Relaxed structures from a DFT study of the aqueous equilibrium [Fe(C6H5N3)(H2O)5]²⁺ ⇌ [Fe(C6H4N3)(H2O)5]⁺ + H⁺; ligand, in any protonation state: benzotriazole

They can include metastable forms and fragments. Learned potentials proposed many of the starting structures.

A dissolved species (6 C, 1 Fe, 15 H, 3 N and 5 O atoms, charge +2, quintet), relaxed in B3LYP-D4 in a continuum of water:
30
pbc="F F F"
Fe 1.527 -0.249 0.892
C -2.208 1.28 -0.787
C -3.32 1.202 -1.642
C -3.387 0.073 -2.444
C -2.391 -0.942 -2.406
C -1.296 -0.862 -1.56
C -1.218 0.277 -0.737
N -0.288 0.674 0.196
N -0.641 1.824 0.694
N -1.779 2.2 0.127
H -4.079 1.985 -1.67
H -4.229 -0.043 -3.131
H -2.498 -1.806 -3.066
H -0.528 -1.636 -1.531
O 3.454 -1.049 1.462
O 0.825 -2.29 0.724
O 2.272 1.75 1.307
O 2.265 -0.195 -1.131
O 0.86 -0.331 2.943
H 1.642 -0.443 -1.834
H 2.853 1.882 2.073
H 4.209 -0.439 1.493
H -0.133 -2.441 0.691
H 0.129 -0.943 3.128
H -2.21 3.084 0.398
H 3.069 -0.712 -1.3
H 1.169 -2.93 1.367
H 3.778 -1.844 1.009
H 1.556 2.403 1.4
H 0.596 0.519 3.333

A dissolved species (6 C, 1 Fe, 13 H, 3 N and 4 O atoms, charge +2, quintet), relaxed in B3LYP-D4 in a continuum of water:
27
pbc="F F F"
Fe -0.557 1.065 1.506
C 0.662 -0.453 -2.355
C 1.049 -1.501 -3.206
C 1.11 -2.759 -2.624
C 0.8 -2.975 -1.252
C 0.417 -1.939 -0.416
C 0.352 -0.659 -0.996
N 0.016 0.567 -0.47
N 0.103 1.477 -1.4
N 0.485 0.892 -2.523
H 1.286 -1.331 -4.256
H 1.405 -3.614 -3.236
H 0.868 -3.99 -0.854
H 0.177 -2.097 0.636
O -2.179 -0.235 1.43
O -0.785 3.063 0.924
O 1.28 0.452 2.269
O -1.108 1.63 3.481
H 1.611 0.823 3.104
H -1.765 2.334 3.604
H -2.951 -0.081 2
H -0.672 3.813 1.53
H -0.43 3.333 0.06
H 0.608 1.453 -3.367
H -1.317 0.95 4.143
H 2.051 0.335 1.689
H -2.518 -0.554 0.578

A dissolved species (6 C, 1 Fe, 15 H, 3 N and 5 O atoms, charge +2, quintet), relaxed in B3LYP-D4 in a continuum of water:
30
pbc="F F F"
Fe -0.051 -1.632 0.681
C -0.164 2.675 0.012
C -0.099 3.81 -0.813
C 0.14 3.567 -2.157
C 0.308 2.251 -2.669
C 0.243 1.133 -1.852
C 0.003 1.365 -0.484
N -0.125 0.51 0.587
N -0.355 1.201 1.667
N -0.38 2.486 1.348
H -0.23 4.817 -0.415
H 0.201 4.411 -2.848
H 0.492 2.123 -3.738
H 0.371 0.123 -2.241
O -1.51 -1.836 -0.897
O -1.738 -1.617 2.049
O 0.073 -3.785 0.893
O 1.363 -1.537 2.304
O 1.521 -1.827 -0.794
H -0.546 3.184 2.074
H -2.324 -1.318 -0.779
H -1.18 -1.597 -1.779
H -1.861 -2.399 2.612
H -1.791 -0.853 2.646
H 0.141 -4.315 0.082
H -0.604 -4.222 1.434
H 1.939 -2.312 2.41
H 1.952 -0.766 2.341
H 2.083 -1.057 -0.976
H 2.127 -2.58 -0.697

A dissolved species (6 C, 1 Fe, 15 H, 3 N and 5 O atoms, charge +2, quintet), relaxed in B3LYP-D4 in a continuum of water:
30
pbc="F F F"
Fe 1.012 -1.161 0.833
C -1.145 2.358 -0.576
C -2.039 3.007 -1.444
C -2.635 2.206 -2.406
C -2.359 0.815 -2.508
C -1.477 0.178 -1.649
C -0.865 0.979 -0.666
N 0.043 0.686 0.326
N 0.325 1.772 0.988
N -0.372 2.774 0.471
H -2.246 4.075 -1.362
H -3.339 2.654 -3.111
H -2.859 0.236 -3.288
H -1.261 -0.888 -1.727
O -0.703 -2.401 0.412
O 2.858 -0.064 1.177
O 0.379 -0.947 2.886
O 1.996 -2.996 1.444
O 1.702 -1.435 -1.191
H 2.749 0.852 1.482
H -0.28 3.71 0.868
H -1.582 -1.991 0.42
H -0.79 -3.224 0.918
H 3.518 -0.461 1.768
H 0.585 -0.1 3.315
H 0.699 -1.633 3.495
H 1.911 -3.764 0.856
H 2.94 -2.943 1.666
H 2.233 -0.705 -1.55
H 1 -1.59 -1.844

A dissolved species (6 C, 1 Fe, 15 H, 3 N and 5 O atoms, charge +2, quintet), relaxed in B3LYP-D4 in a continuum of water:
30
pbc="F F F"
Fe 1.802 -1.06 -0.079
C -1.429 1.711 0.3
C -2.033 2.962 0.541
C -3.413 3.014 0.451
C -4.189 1.865 0.13
C -3.613 0.627 -0.111
C -2.212 0.575 -0.019
N -1.292 -0.416 -0.179
N -0.065 0.064 0.022
N -0.114 1.328 0.308
H -1.431 3.839 0.786
H -3.929 3.961 0.63
H -5.275 1.965 0.073
H -4.205 -0.255 -0.358
O 3.704 -2.013 -0.153
O 2.618 0.832 0.53
O 2.019 -0.632 -2.183
O 1.612 -1.731 1.963
O 0.577 -2.733 -0.625
H -1.411 -1.402 -0.417
H 1.864 1.463 0.538
H 3.948 -2.657 0.532
H 4.034 -2.375 -0.991
H 3.293 1.221 -0.051
H 1.545 0.135 -2.543
H 2.911 -0.592 -2.563
H 1.003 -1.25 2.547
H 2.425 -1.859 2.479
H 0.578 -3.503 -0.033
H 0.678 -3.084 -1.525

A dissolved species (6 C, 1 Fe, 17 H, 3 N and 6 O atoms, charge +2, quintet), relaxed in B3LYP-D4 in a continuum of water:
33
pbc="F F F"
Fe 1.733 0.634 0.366
C -2.303 -0.852 0.237
C -3.558 -1.276 0.706
C -4.448 -1.715 -0.262
C -4.116 -1.737 -1.647
C -2.879 -1.319 -2.107
C -1.96 -0.87 -1.137
N -0.676 -0.409 -1.259
N -0.245 -0.119 -0.07
N -1.186 -0.368 0.842
H -3.811 -1.259 1.766
H -5.44 -2.056 0.043
H -4.863 -2.094 -2.359
H -2.617 -1.333 -3.166
O 3.714 1.316 0.775
O 2.114 -0.357 -1.746
O 1.464 2.256 -1.127
O 1.195 -0.009 2.455
O 1.121 2.489 1.618
O 2.606 -1.45 0.634
H -0.963 -0.229 1.83
H 4.437 0.969 0.229
H 3.867 2.272 0.844
H 2.596 0.155 -2.413
H 1.204 -0.46 -2.092
H 0.917 2.997 -0.82
H 1.097 2.005 -1.99
H 1.633 -0.782 2.846
H 1.298 0.718 3.089
H 0.18 2.727 1.585
H 1.596 3.316 1.437
H 3.414 -1.5 1.169
H 2.879 -1.66 -0.275

A dissolved species with 12 outer waters (6 C, 1 Fe, 39 H, 3 N and 17 O atoms, charge +2, quintet), relaxed in B3LYP-D4 in a continuum of water:
66
pbc="F F F"
Fe 0.542 -0.09 0.262
C -2.349 3.075 -0.738
C -3.395 3.586 -1.527
C -3.758 2.818 -2.623
C -3.109 1.59 -2.932
C -2.079 1.09 -2.154
C -1.702 1.856 -1.033
N -0.746 1.659 -0.065
N -0.782 2.664 0.764
N -1.723 3.516 0.39
H -3.886 4.529 -1.286
H -4.565 3.165 -3.272
H -3.436 1.031 -3.811
H -1.576 0.156 -2.393
O -1.143 -1.433 -0.098
O 2.27 1.202 0.751
O -0.09 -0.061 2.356
O 1.861 -1.784 0.724
O 1.059 -0.105 -1.775
H 2.067 1.734 1.553
H -1.889 4.386 0.947
H -1.909 -1.029 0.379
H -1.007 -2.304 0.358
H 3.07 0.66 0.952
H 0.307 0.706 2.823
H 0.186 -0.875 2.839
H 1.765 -2.602 0.174
H 2.812 -1.52 0.716
H 1.82 0.465 -2.028
H 1.105 -0.961 -2.266
O 0.826 -2.539 -2.963
H 1.13 -2.743 -3.86
H -0.167 -2.567 -2.986
O -2.181 5.829 1.84
H -2.415 5.676 2.77
H -1.416 6.425 1.874
O 5.312 0.084 -1.597
H 5.251 -0.617 -2.263
H 4.571 0.702 -1.805
O -1.833 -2.545 -2.539
H -2.381 -1.945 -3.068
H -1.695 -2.078 -1.68
O 4.304 -0.616 0.816
H 4.99 -0.782 1.479
H 4.769 -0.432 -0.042
O 1.326 -4.007 -0.734
H 1.987 -4.706 -0.849
H 1.194 -3.599 -1.626
O -2.887 -0.37 1.715
H -2.039 -0.157 2.153
H -3.104 -1.284 2.012
O 1.029 2.406 2.873
H 1.162 3.086 3.55
H 0.342 2.745 2.251
O 0.783 -2.538 3.088
H 1.327 -2.836 3.832
H 1.401 -2.349 2.341
O 3.099 1.709 -1.835
H 3.044 2.582 -2.252
H 2.833 1.83 -0.895
O -0.745 -3.837 1.139
H -0.068 -4.098 0.477
H -0.231 -3.55 1.925
O -3.335 -3.087 2.117
H -2.51 -3.456 1.742
H -3.393 -3.461 3.009

A dissolved species with 12 outer waters (6 C, 1 Fe, 39 H, 3 N and 17 O atoms, charge +2, quintet), relaxed in B3LYP-D4 in a continuum of water:
66
pbc="F F F"
Fe 0.091 -0.109 0.265
C -3.462 2.296 -0.286
C -4.213 3.45 -0.586
C -5.569 3.398 -0.31
C -6.177 2.237 0.249
C -5.453 1.095 0.55
C -4.076 1.149 0.27
N -3.054 0.265 0.414
N -1.914 0.81 -0.013
N -2.13 2.023 -0.431
H -3.741 4.336 -1.014
H -6.196 4.266 -0.524
H -7.252 2.254 0.445
H -5.918 0.206 0.978
O 2.008 -1.037 0.565
O 0.887 1.861 0.853
O 0.653 0.346 -1.755
O -0.464 -0.445 2.277
O -0.663 -2.107 -0.332
H -3.075 -0.721 0.75
H 0.399 2.619 0.498
H 2.602 -0.706 1.277
H 1.948 -2.015 0.647
H 1.84 1.984 0.58
H 0.378 1.266 -2.021
H 1.644 0.327 -1.888
H -0.596 -1.367 2.621
H 0.101 0.039 2.92
H 0.019 -2.79 -0.106
H -0.752 -2.124 -1.316
O 1.283 1.28 3.515
H 1.107 1.765 2.677
H 1.125 1.907 4.236
O 4.839 4.295 0.359
H 5.789 4.218 0.177
H 4.793 4.739 1.221
O 2.554 -4.742 -1.806
H 2.2 -4.241 -2.586
H 3.513 -4.596 -1.826
O -2.903 -2.453 1.099
H -3.585 -3.037 0.734
H -2.137 -2.489 0.47
O -0.157 2.868 -2.195
H -0.915 2.73 -1.571
H -0.562 3.067 -3.053
O 3.561 0.201 2.454
H 4.227 -0.203 3.03
H 2.865 0.578 3.042
O 3.306 0.512 -2.055
H 3.77 -0.335 -1.964
H 3.489 1 -1.213
O -0.52 -1.746 -3.026
H -0.119 -0.886 -2.744
H -1.266 -1.523 -3.603
O 1.401 -3.697 0.384
H 1.851 -4.127 -0.394
H 1.319 -4.375 1.07
O 3.496 1.903 0.282
H 3.745 1.357 1.06
H 4.007 2.746 0.345
O -1.107 -2.919 3.141
H -0.503 -3.623 2.86
H -1.85 -2.947 2.494
O 1.54 -3.339 -3.914
H 0.767 -2.784 -3.649
H 1.213 -3.905 -4.629

A dissolved species (6 C, 1 Fe, 14 H, 3 N and 5 O atoms, charge +1, quintet), relaxed in B3LYP-D4 in a continuum of water:
29
pbc="F F F"
Fe 0.858 0.855 1.738
C -0.787 -1.488 -1.36
C -1.255 -2.641 -2.027
C -1.755 -2.468 -3.307
C -1.798 -1.186 -3.93
C -1.342 -0.047 -3.287
C -0.829 -0.209 -1.981
N -0.313 0.685 -1.091
N 0.011 -0.019 -0.018
N -0.247 -1.312 -0.12
H -1.223 -3.623 -1.551
H -2.129 -3.333 -3.861
H -2.204 -1.108 -4.942
H -1.375 0.934 -3.765
O -1.092 1.159 2.673
O 1.697 1.681 3.51
O 0.822 -1.224 2.388
O 0.6 2.655 0.551
O 2.903 0.587 1.044
H -1.278 2.042 3.029
H -1.861 0.934 2.125
H 1.163 1.72 4.321
H 2.588 1.417 3.789
H 0.392 -1.648 1.6
H 0.246 -1.421 3.144
H 0.251 2.278 -0.299
H 1.412 3.135 0.32
H 3.011 0.335 0.113
H 3.535 1.31 1.191

A dissolved species (6 C, 1 Fe, 12 H, 3 N and 4 O atoms, charge +1, quintet), relaxed in B3LYP-D4 in a continuum of water:
26
pbc="F F F"
Fe 0.806 0.136 1.849
C -1.038 0.802 -2.061
C -1.82 0.369 -3.144
C -2.319 -0.921 -3.051
C -2.058 -1.757 -1.929
C -1.287 -1.327 -0.861
C -0.774 -0.019 -0.944
N 0.013 0.709 -0.084
N 0.236 1.885 -0.595
N -0.378 1.962 -1.769
H -2.019 1.012 -4.002
H -2.935 -1.313 -3.864
H -2.481 -2.764 -1.916
H -1.083 -1.96 0.003
O 2.328 -0.24 3.385
O 1.636 2.124 1.865
O 1.799 -1.491 0.86
O -0.814 -0.225 2.791
H 1.504 2.587 1.017
H 2.351 -1.137 3.755
H 2.677 -1.78 1.154
H -0.716 -0.537 3.702
H 2.563 2.263 2.117
H 2.317 0.356 4.151
H -0.312 2.818 -2.319
H 1.804 -1.554 -0.109

A dissolved species (6 C, 1 Fe, 14 H, 3 N and 5 O atoms, charge +1, quintet), relaxed in B3LYP-D4 in a continuum of water:
29
pbc="F F F"
Fe 0.971 -0.991 -1.102
C -1.151 1.559 1.828
C -2.314 2.088 2.412
C -3.514 1.634 1.886
C -3.565 0.693 0.82
C -2.417 0.173 0.246
C -1.19 0.624 0.771
N 0.113 0.325 0.445
N 0.909 1.003 1.217
N 0.183 1.743 2.047
H -2.27 2.81 3.228
H -4.453 2.01 2.3
H -4.542 0.375 0.448
H -2.445 -0.548 -0.57
O -0.651 -1.758 -1.836
O 1.166 0.784 -2.429
O 1.269 -2.668 0.416
O 2.352 -2.051 -2.495
O 2.904 -0.326 -0.157
H 2.164 -2.652 0.792
H 1.898 0.768 -3.066
H 2.65 0.343 0.51
H 2.805 -1.493 -3.147
H -0.493 -2.442 -2.501
H 1.178 -3.554 0.032
H 3.057 -2.567 -2.073
H 0.647 2.343 2.729
H 3.501 0.131 -0.77
H 1.238 1.643 -1.984

A dissolved species (6 C, 1 Fe, 12 H, 3 N and 4 O atoms, charge +1, quintet), relaxed in B3LYP-D4 in a continuum of water:
26
pbc="F F F"
Fe 2.22 -0.139 0.485
C -1.797 -0.597 -0.403
C -3.018 -1.254 -0.684
C -4.12 -0.454 -0.923
C -4.039 0.971 -0.89
C -2.854 1.629 -0.616
C -1.716 0.825 -0.369
N -0.43 1.149 -0.077
N 0.209 -0.008 0.053
N -0.556 -1.077 -0.131
H -3.08 -2.344 -0.71
H -5.085 -0.918 -1.144
H -4.944 1.551 -1.087
H -2.793 2.719 -0.591
O 2.769 -0.392 2.465
O 1.931 -2.266 0.192
O 2.099 2.011 0.715
O 3.555 -0.022 -1.091
H 4.138 0.749 -1.182
H 2.196 -2.908 0.869
H 3.233 0.317 2.941
H 2.71 2.611 0.259
H 1.194 2.205 0.377
H 3.147 -1.233 2.771
H 0.951 -2.324 0.106
H 4.08 -0.803 -1.333

A dissolved species (6 C, 1 Fe, 14 H, 3 N and 5 O atoms, charge +1, quintet), relaxed in B3LYP-D4 in a continuum of water:
29
pbc="F F F"
Fe -1.095 -1.796 -0.13
C 1.497 1.428 0.697
C 2.505 2.171 1.351
C 2.805 3.419 0.83
C 2.13 3.937 -0.313
C 1.139 3.219 -0.964
C 0.824 1.945 -0.444
N -0.079 1.002 -0.837
N 0.053 -0.001 0.015
N 0.972 0.195 0.947
H 3.022 1.774 2.227
H 3.578 4.029 1.304
H 2.407 4.928 -0.681
H 0.623 3.617 -1.84
O -2.715 -1.051 1.124
O 0.135 -2.319 1.578
O -1.947 -0.73 -1.834
O 0.377 -2.7 -1.451
O -2.23 -3.589 -0.298
H -2.566 -0.188 1.542
H -3.05 -1.627 1.83
H 0.656 -1.483 1.706
H -0.338 -2.473 2.411
H -1.44 0.121 -1.776
H -2.883 -0.489 -1.75
H 0.125 -3.496 -1.946
H 0.789 -2.109 -2.102
H -2.111 -4.16 -1.075
H -3.184 -3.574 -0.121

A dissolved species (6 C, 1 Fe, 12 H, 3 N and 4 O atoms, charge +1, quintet), relaxed in B3LYP-D4 in a continuum of water:
26
pbc="F F F"
Fe 0.116 0.788 1.65
C 1.039 -1.419 -1.881
C 0.789 -1.912 -3.179
C -0.431 -1.589 -3.752
C -1.39 -0.795 -3.063
C -1.156 -0.303 -1.787
C 0.083 -0.627 -1.199
N 0.645 -0.326 0.01
N 1.859 -0.909 0.043
N 2.125 -1.56 -1.057
H 1.527 -2.522 -3.703
H -0.669 -1.949 -4.756
H -2.338 -0.569 -3.558
H -1.896 0.302 -1.263
O 2.029 0.136 2.501
O -0.926 -0.216 3.156
O 0.797 2.736 1.951
O -1.749 1.59 0.982
H 1.981 -0.456 3.268
H 2.341 -0.418 1.738
H -1.852 -0.012 3.368
H -0.498 -0.473 3.989
H 0.159 3.454 2.098
H 1.524 2.875 2.58
H -1.76 2.195 0.223
H -2.346 1.979 1.642

A dissolved species (6 C, 1 Fe, 14 H, 3 N and 5 O atoms, charge +1, quintet), relaxed in B3LYP-D4 in a continuum of water:
29
pbc="F F F"
Fe 0.749 -1.133 1.198
C -1.056 2.139 -1.115
C -1.345 2.78 -2.331
C -0.841 2.171 -3.471
C -0.08 0.971 -3.413
C 0.205 0.342 -2.212
C -0.299 0.95 -1.046
N -0.213 0.6 0.281
N -0.855 1.474 0.998
N -1.365 2.398 0.189
H -1.93 3.699 -2.371
H -1.034 2.624 -4.446
H 0.288 0.538 -4.346
H 0.791 -0.576 -2.162
O -0.593 -2.461 0.001
O 1.656 0.177 2.771
O -0.996 -1.038 2.632
O 1.255 -2.9 2.486
O 2.321 -1.291 0.068
H 2.041 0.997 2.422
H 0.998 -3.761 2.12
H -0.277 -3.371 -0.113
H -1.719 -1.632 2.377
H 3.146 -1.472 0.538
H -1.383 -0.146 2.606
H 0.847 -2.873 3.366
H -0.772 -2.143 -0.898
H -1.906 3.169 0.581
H 2.367 -0.234 3.288

A dissolved species (6 C, 1 Fe, 12 H, 3 N and 4 O atoms, charge +1, quintet), relaxed in B3LYP-D4 in a continuum of water:
26
pbc="F F F"
Fe 0.985 -1.488 -0.958
C -1.922 1.287 0.77
C -2.287 2.563 1.228
C -1.309 3.542 1.132
C -0.016 3.271 0.604
C 0.342 2.011 0.152
C -0.643 1.009 0.245
N -0.627 -0.321 -0.101
N -1.783 -0.851 0.175
N -2.567 0.085 0.694
H -3.279 2.767 1.633
H -1.535 4.555 1.472
H 0.71 4.086 0.554
H 1.329 1.796 -0.257
O 2.144 -0.98 0.778
O 1.3 -0.52 -2.572
O 2.442 -3.124 -1.095
O -0.453 -3.093 -0.935
H -3.519 -0.152 0.974
H 2.75 -1.632 1.166
H 1.736 -0.512 1.524
H 1.988 -0.874 -3.154
H 3.376 -2.865 -1.132
H 2.319 -3.752 -1.825
H -0.207 -3.969 -0.598
H -1.275 -2.839 -0.475

A dissolved species (6 C, 1 Fe, 14 H, 3 N and 5 O atoms, charge +1, quintet), relaxed in B3LYP-D4 in a continuum of water:
29
pbc="F F F"
Fe -1.847 1.099 0.257
C 2.192 -0.153 -0.365
C 3.568 0.024 -0.587
C 4.311 -1.136 -0.75
C 3.72 -2.429 -0.696
C 2.363 -2.602 -0.477
C 1.591 -1.435 -0.31
N 0.248 -1.265 -0.082
N 0.023 0.009 0
N 1.15 0.699 -0.163
H 4.02 1.016 -0.628
H 5.387 -1.058 -0.926
H 4.359 -3.304 -0.832
H 1.903 -3.591 -0.435
O -2.23 0.959 -1.922
O -2.579 -1.037 0.317
O -0.815 2.756 0.117
O -1.837 0.935 2.475
O -3.919 1.726 0.487
H -2.964 -1.294 1.17
H -0.847 3.325 0.899
H -4.537 1.491 -0.224
H -2.148 1.718 2.956
H -3.155 1.05 -2.201
H 1.073 1.722 -0.122
H -4.371 1.486 1.312
H -1.774 -1.587 0.222
H -0.972 0.727 2.863
H -1.914 0.149 -2.353

A dissolved species with 12 outer waters (6 C, 1 Fe, 38 H, 3 N and 17 O atoms, charge +1, quintet), relaxed in B3LYP-D4 in a continuum of water:
65
pbc="F F F"
Fe 0.372 0.383 0.102
C -1.906 -1.646 -2.87
C -2.952 -2.44 -3.391
C -3.021 -2.557 -4.769
C -2.083 -1.91 -5.627
C -1.054 -1.13 -5.127
C -0.974 -1.002 -3.723
N -0.108 -0.326 -2.921
N -0.492 -0.545 -1.672
N -1.56 -1.329 -1.594
H -3.67 -2.936 -2.734
H -3.813 -3.161 -5.22
H -2.186 -2.039 -6.707
H -0.336 -0.634 -5.784
O -1.709 0.794 0.759
O 1.081 0.935 2.09
O 0.479 -1.655 0.86
O 0.243 2.372 -0.695
O 2.41 0.211 -0.564
H -1.859 1.413 1.512
H -2.255 -0.01 0.917
H 0.457 0.724 2.824
H 1.971 0.633 2.398
H 0.178 -2.292 0.193
H -0.115 -1.797 1.652
H -0.626 2.488 -1.15
H 0.953 2.691 -1.318
H 2.545 0.326 -1.533
H 3.064 0.804 -0.117
O 2.75 -2.485 2.3
H 2.191 -2.863 3.019
H 2.078 -2.207 1.641
O 2.363 0.662 -3.263
H 2.842 0.194 -3.962
H 1.42 0.296 -3.247
O -0.823 0.496 4.029
H -0.603 0.595 4.967
H -1.329 1.303 3.772
O -1.894 2.646 2.769
H -1.117 3.181 2.461
H -2.637 3.259 2.879
O 0.864 -3.398 4.147
H 0.064 -3.024 3.716
H 0.722 -4.356 4.154
O -1.211 -1.975 2.903
H -1.191 -1.09 3.337
H -1.967 -1.956 2.275
O -2.902 -1.673 0.749
H -3.85 -1.751 0.568
H -2.439 -1.648 -0.145
O -2.377 2.244 -1.51
H -2.339 1.642 -0.732
H -2.457 1.655 -2.276
O 0.451 3.644 1.8
H 0.862 2.801 2.087
H 0.31 3.458 0.847
O 2.209 3.19 -2.325
H 1.915 3.831 -2.99
H 2.348 2.344 -2.817
O 3.522 0.017 2.905
H 3.734 0.114 3.845
H 3.324 -0.949 2.756
O 4.206 1.704 0.838
H 4.077 1.16 1.649
H 3.849 2.577 1.062
